Relaxed crystal structures

NiCrTe4 (C2/m), relaxed in r2SCAN:
{"group": "C2/m", "cell": {"a": 13.63, "b": 3.861, "c": 6.717, "beta": 118.65}, "sites": [["Ni", "2a", 0, 0, 0], ["Cr", "2d", 0, 0.5, 0.5], ["Te", "4i", 0.1215, 0, 0.7936], ["Te", "4i", 0.3857, 0, 0.7338]]}

VCo (Cmmm), no spin, relaxed in r2SCAN:
{"group": "Cmmm", "cell": {"a": 5.556, "b": 6.267, "c": 2.629}, "sites": [["V", "4g", 0.2854, 0, 0], ["Co", "4j", 0, 0.2109, 0.5]]}
